Relaxed structures: Im-3m Mo(100) on Im-3m Ta(100)

1 cell of Mo(100) on 1 of Ta(100), with [010] along [001]; the film is strained by +4.6% and +4.6% in the plane and −2.8% along its normal. The learned potential PET-MAD placed the film on the substrate, for up to three pairs of terminations. DFT then relaxed up to 6 Å on each side of the interface, with the rest of the substrate held and the rest of the film rigid, and the same atoms of each slab alone.

The interface (Mo8Ta7), relaxed in r2SCAN+rVV10:
15
Lattice="3.294 0 0 0 3.294 0 0 0 35.84" pbc="T T F"
Ta 3.288 3.293 7.048
Ta 1.643 1.644 8.489
Ta 3.292 3.292 10.155
Ta 1.647 1.647 11.833
Ta 0.001 0.002 13.454
Ta 1.648 1.651 15.097
Ta 0.001 0.005 16.769
Mo 1.649 1.655 18.339
Mo 0.002 0.011 19.851
Mo 1.648 1.66 21.389
Mo 0 0.013 22.895
Mo 1.647 1.661 24.433
Mo 0.004 0.017 25.915
Mo 1.651 1.664 27.528
Mo 0.009 0.021 28.767

The strained slab of Im-3m Mo(100) alone (Mo8), relaxed in r2SCAN+rVV10:
8
Lattice="3.294 0 0 0 3.294 0 0 0 24" pbc="T T F"
Mo 1.653 1.671 6.869
Mo 0.002 0.022 8.152
Mo 1.649 1.669 9.741
Mo 0.001 0.021 11.228
Mo 1.647 1.668 12.779
Mo 0.004 0.024 14.262
Mo 1.651 1.671 15.875
Mo 0.009 0.028 17.114
